Relaxed structures: F-43m AlP(110) on R-3 Y6WO12(11-20)

5 cells of AlP(110) on 2 of Y6WO12(11-20), with [1-11] along [0001]; the film is strained by +0.8% and −1.8% in the plane and +0.3% along its normal. The learned potential PET-MAD placed the film on the substrate, for up to three pairs of terminations. DFT then relaxed up to 6 Å on each side of the interface, with the rest of the substrate held and the rest of the film rigid, and the same atoms of each slab alone.

The interface (50 Al, 96 O, 50 P, 8 W and 48 Y atoms), relaxed in r2SCAN+rVV10:
252
Lattice="4.4848 8.139 0 -8.3522 8.139 0 0 0 51.84" pbc="T T F"
O -5.177 7.071 6.549
O 1.242 7.071 6.549
Y -4.294 9.079 6.555
Y 2.125 9.079 6.555
O -1.357 2.821 7.273
O -6.141 9.613 7.296
O 0.278 9.613 7.296
O -3.29 10.96 7.273
Y -7.148 7.634 7.438
Y -0.729 7.634 7.438
O -1.555 5.542 7.565
O -3.488 13.681 7.565
O -2.904 8.029 7.732
O 3.515 8.029 7.732
Y -3.838 5.819 7.839
Y 2.58 5.819 7.839
O 0.835 4.333 8.2
O -1.099 12.472 8.2
W -0.942 4.03 8.578
W -2.876 12.169 8.578
O -2.906 3.974 9.152
O -4.84 12.113 9.152
Y -6.392 10.443 9.379
Y 0.026 10.443 9.379
O -7.218 8.244 9.462
O -0.799 8.244 9.462
O -0.367 2.58 9.779
O -4.156 6.584 9.785
O 2.262 6.584 9.785
O -2.301 10.719 9.779
Y -2.91 8.498 10.1
Y 3.509 8.498 10.1
O -0.832 5.128 10.278
O -2.766 13.267 10.278
O -4.921 9.089 10.612
O 1.497 9.089 10.612
Y -6.097 7.112 10.93
Y 0.321 7.112 10.93
Y -3.167 5.057 11.177
Y -5.101 13.196 11.177
O -6.313 11.257 11.452
O 0.105 11.257 11.452
O -2.151 7.066 11.883
O -4.085 15.205 11.883
Y 0.025 3.763 12.031
Y -1.909 11.902 12.031
O -5.142 5.663 12.236
O 1.277 5.663 12.236
O -0.562 1.503 12.397
O -2.496 9.642 12.397
Y -4.873 9.998 12.648
Y 1.546 9.998 12.648
O -2.079 3.975 12.701
O -4.012 12.114 12.701
O -6.494 8.309 12.964
O -0.076 8.309 12.964
W 0 0 13.478
W -1.934 8.139 13.478
O -3.792 7.97 13.992
O 2.627 7.97 13.992
O 0.145 4.164 14.255
Y -5.413 6.28 14.308
Y 1.006 6.28 14.308
O -1.789 12.303 14.255
O -1.371 6.636 14.56
O -3.305 14.775 14.56
O -5.144 10.616 14.72
O 1.274 10.616 14.72
Y -1.959 4.377 14.925
Y -3.893 12.515 14.925
O 0.218 1.073 15.074
O -1.716 9.213 15.074
O -3.963 5.013 15.498
O 2.456 5.013 15.498
Y 1.284 3.069 15.755
Y -0.649 11.208 15.755
Y -4.185 9.14 16.07
Y 2.234 9.14 16.07
O -5.356 7.196 16.328
O 1.062 7.196 16.328
O -1.184 2.996 16.751
O -3.118 11.135 16.751
Y -7.36 7.832 16.9
Y -0.942 7.832 16.9
O -6.109 9.732 17.105
O 0.31 9.732 17.105
O -1.529 5.573 17.265
O -3.463 13.712 17.265
Y -3.906 5.929 17.517
Y 2.512 5.929 17.517
O -3.045 8.044 17.57
O 3.373 8.044 17.57
O 0.891 4.239 17.833
O -1.043 12.378 17.833
W -0.967 4.07 18.347
W -2.9 12.209 18.347
O -2.825 3.9 18.861
O -4.758 12.039 18.861
O -7.241 8.234 19.124
O -0.822 8.234 19.124
Y -6.38 10.349 19.177
Y 0.039 10.349 19.177
O -0.405 2.566 19.428
O -2.338 10.705 19.428
O -4.177 6.546 19.589
O 2.241 6.546 19.589
Y -2.926 8.446 19.794
Y 3.493 8.446 19.794
O -0.749 5.143 19.942
O -2.683 13.282 19.942
O -4.947 9.087 20.354
O 1.482 9.099 20.372
Y -6.136 7.142 20.613
Y 0.285 7.151 20.617
Y -3.201 5.096 20.923
Y -5.149 13.231 20.906
O -6.325 11.263 21.21
O 0.109 11.263 21.244
O -2.087 7.103 21.531
O -4.029 15.202 21.535
Y -1.925 11.867 21.709
Y 0.033 3.712 21.754
O -5.165 5.635 21.998
O -2.544 9.64 21.997
O -0.628 1.464 22.079
O 1.244 5.634 22.058
O -2.041 3.991 22.43
Y -4.875 9.916 22.401
O -4.035 12.108 22.399
Y 1.558 9.933 22.453
O -6.447 8.216 22.661
O 0.033 8.207 22.657
W 4.439 8.113 23.23
W -2.002 8.204 23.207
O -3.768 7.958 23.64
O 2.673 7.763 23.669
Y -5.489 6.409 23.928
Y 0.82 6.498 23.932
O -1.918 12.313 24.042
O 0.197 4.251 24.225
O -1.408 6.655 24.173
O -3.311 14.718 24.257
O -5.185 10.703 24.437
Y -2.069 4.532 24.503
O -1.488 9.409 24.472
Y -4.002 12.573 24.484
O 0.334 1.167 24.56
O 1.371 10.709 24.551
O -4.078 5.198 25.041
Y -0.499 11.309 25.243
Y 1.396 2.882 25.387
O -5.72 12.859 26.052
P -0.138 5.653 27.528
P 3.286 7.542 27.54
Al 2.278 5.42 27.582
P -6.004 9.021 27.568
P -2.468 10.624 27.587
P -3.557 3.954 27.787
Al -3.761 8.767 28.047
Al -7.373 7.235 28.09
Al -1.31 3.846 28.279
Al -0.328 10.304 28.433
Al -4.191 5.223 29.645
Al -0.68 6.7 29.575
Al 2.825 8.39 29.639
Al -6.514 10.121 29.63
Al -3.161 11.748 29.596
P -5.469 12.217 29.558
P -2.027 13.811 29.633
P -3.003 7.253 29.656
P -0.512 2.304 29.781
P 0.481 8.722 29.833
P -3.54 4.009 31.607
Al 2.285 5.167 31.583
P -0.061 5.609 31.611
P 3.41 7.234 31.634
Al -3.624 8.458 31.628
P -5.951 8.891 31.603
P -2.515 10.538 31.577
Al -2.616 14.971 31.634
Al -1.196 3.57 31.663
Al -0.189 10.078 31.672
P -0.561 2.356 33.563
Al -4.139 5.186 33.563
Al -0.674 6.813 33.563
P -3.005 7.239 33.563
Al 2.79 8.441 33.563
P 0.459 8.867 33.563
Al -6.583 10.069 33.563
Al -3.118 11.697 33.563
P -5.449 12.123 33.563
P -1.985 13.751 33.563
Al -1.185 3.558 35.501
P -3.515 3.984 35.501
Al 2.28 5.186 35.501
P -0.051 5.612 35.501
P 3.413 7.239 35.501
Al -3.629 8.441 35.501
P -5.959 8.867 35.501
Al -0.164 10.069 35.501
P -2.495 10.495 35.501
Al -2.608 14.952 35.501
P -0.561 2.356 37.438
Al -4.139 5.186 37.439
Al -0.674 6.813 37.439
P -3.005 7.239 37.438
Al 2.79 8.441 37.439
P 0.459 8.867 37.438
Al -6.583 10.069 37.439
Al -3.118 11.697 37.439
P -5.449 12.123 37.438
P -1.985 13.751 37.438
Al -1.185 3.558 39.377
P -3.515 3.984 39.376
Al 2.28 5.186 39.377
P -0.051 5.612 39.376
P 3.413 7.239 39.376
Al -3.629 8.441 39.377
P -5.959 8.867 39.376
Al -0.164 10.069 39.377
P -2.495 10.495 39.376
Al -2.608 14.952 39.377
P -0.574 2.375 41.327
Al -4.15 5.199 41.287
Al -0.685 6.827 41.287
P -3.017 7.258 41.327
Al 2.779 8.454 41.287
P 0.447 8.886 41.327
Al -6.594 10.082 41.287
Al -3.129 11.71 41.287
P -5.461 12.142 41.327
P -1.997 13.769 41.327
P -3.513 3.982 43.226
P -0.048 5.61 43.226
P 3.416 7.238 43.226
P -5.957 8.866 43.226
P -2.492 10.493 43.226
Al -1.18 3.556 43.325
Al 2.284 5.184 43.325
Al -3.624 8.44 43.325
Al -0.16 10.068 43.325
Al -2.604 14.951 43.325
Al -4.323 5.55 44.74
Al -0.858 7.178 44.74
Al 2.606 8.805 44.74
Al -6.767 10.433 44.74
Al -3.302 12.061 44.74
P -0.625 2.486 45.355
P -3.069 7.369 45.355
P 0.396 8.997 45.355
P -5.513 12.253 45.355
P -2.048 13.881 45.355

The strained slab of F-43m AlP(110) alone (50 Al and 50 P atoms), relaxed in r2SCAN+rVV10:
100
Lattice="4.4848 8.139 0 -8.3522 8.139 0 0 0 32" pbc="T T F"
P -3.584 4.099 7.113
P -0.12 5.727 7.114
P 3.345 7.353 7.114
P -6.029 8.982 7.114
P -2.563 10.609 7.113
Al -1.373 3.908 7.73
Al 2.091 5.535 7.731
Al -7.282 7.162 7.73
Al -3.817 8.791 7.73
Al -0.352 10.419 7.729
Al -4.137 5.173 9.145
Al -0.673 6.8 9.145
Al 2.791 8.428 9.145
Al -6.582 10.055 9.146
Al -3.117 11.683 9.146
P -0.561 2.339 9.245
P -3.006 7.224 9.243
P 0.46 8.852 9.244
P -5.45 12.106 9.245
P -1.986 13.733 9.243
P -3.531 3.986 11.141
P -0.067 5.615 11.141
P 3.398 7.242 11.141
P -5.976 8.869 11.142
P -2.51 10.497 11.141
Al -1.198 3.556 11.185
Al 2.267 5.184 11.186
Al -3.642 8.439 11.185
Al -0.177 10.066 11.186
Al -2.621 14.95 11.185
P -0.565 2.337 13.095
Al -4.143 5.167 13.096
Al -0.679 6.794 13.096
P -3.009 7.22 13.095
Al 2.786 8.422 13.096
P 0.455 8.848 13.095
Al -6.587 10.05 13.096
Al -3.122 11.678 13.096
P -5.453 12.104 13.095
P -1.989 13.732 13.095
Al -1.189 3.539 15.033
P -3.519 3.965 15.033
Al 2.276 5.167 15.033
P -0.055 5.593 15.033
P 3.409 7.22 15.033
Al -3.633 8.422 15.033
P -5.963 8.848 15.033
Al -0.168 10.05 15.033
P -2.499 10.476 15.033
Al -2.612 14.933 15.033
P -0.565 2.337 16.971
Al -4.143 5.167 16.971
Al -0.679 6.794 16.971
P -3.009 7.22 16.971
Al 2.786 8.422 16.971
P 0.455 8.848 16.971
Al -6.587 10.05 16.971
Al -3.122 11.678 16.971
P -5.453 12.104 16.971
P -1.989 13.732 16.971
Al -1.189 3.539 18.909
P -3.519 3.965 18.908
Al 2.276 5.167 18.909
P -0.055 5.593 18.908
P 3.409 7.22 18.908
Al -3.633 8.422 18.909
P -5.963 8.848 18.908
Al -0.168 10.05 18.909
P -2.499 10.476 18.908
Al -2.612 14.933 18.909
Al -4.154 5.18 20.819
Al -0.689 6.808 20.819
Al 2.775 8.435 20.819
Al -6.598 10.063 20.819
Al -3.133 11.691 20.819
P -0.578 2.356 20.859
P -3.022 7.239 20.859
P 0.443 8.867 20.859
P -5.465 12.123 20.859
P -2.001 13.75 20.859
P -3.517 3.963 22.758
P -0.052 5.591 22.758
P 3.412 7.219 22.758
P -5.961 8.847 22.758
P -2.496 10.474 22.758
Al -1.184 3.537 22.858
Al 2.28 5.165 22.858
Al -3.628 8.421 22.858
Al -0.164 10.049 22.858
Al -2.608 14.932 22.858
Al -4.327 5.531 24.272
Al -0.862 7.159 24.272
Al 2.602 8.786 24.272
Al -6.771 10.414 24.272
Al -3.306 12.042 24.272
P -0.629 2.467 24.887
P -3.073 7.35 24.887
P 0.392 8.978 24.887
P -5.517 12.234 24.887
P -2.052 13.861 24.887
